Relaxed crystal structures

KTiPSe5 (C2/m), relaxed in r2SCAN:
{"group": "C2/m", "cell": {"a": 18.654, "b": 7.431, "c": 6.743, "beta": 98.35}, "sites": [["K", "4i", 0.2291, 0, 0.2298], ["Ti", "4g", 0, 0.2233, 0], ["P", "4i", 0.3647, 0, 0.7873], ["Se", "4i", 0.061, 0, 0.8203], ["Se", "4i", 0.2481, 0, 0.7409], ["Se", "4i", 0.4154, 0, 0.11], ["Se", "8j", 0.0853, 0.2604, 0.3321]]}

Pr3TiSb5 (P63/mcm), relaxed in r2SCAN:
{"group": "P6_3/mcm", "cell": {"a": 9.539, "c": 6.264}, "sites": [["Pr", "6g", 0.3812, 0, 0.25], ["Ti", "2b", 0, 0, 0], ["Sb", "4d", "1/3", "2/3", 0], ["Sb", "6g", 0.7498, 0, 0.25]]}

Sm2Bi2Ti3O12 (I4/mmm), relaxed in r2SCAN:
{"group": "I4/mmm", "cell": {"a": 3.793, "c": 32.663}, "sites": [["Sm", "4e", 0, 0, 0.4343], ["Bi", "4e", 0, 0, 0.289], ["Ti", "2a", 0, 0, 0], ["Ti", "4e", 0, 0, 0.1271], ["O", "4c", 0, 0.5, 0], ["O", "4d", 0, 0.5, 0.25], ["O", "4e", 0, 0, 0.0587], ["O", "4e", 0, 0, 0.1815], ["O", "8g", 0, 0.5, 0.1136]]}
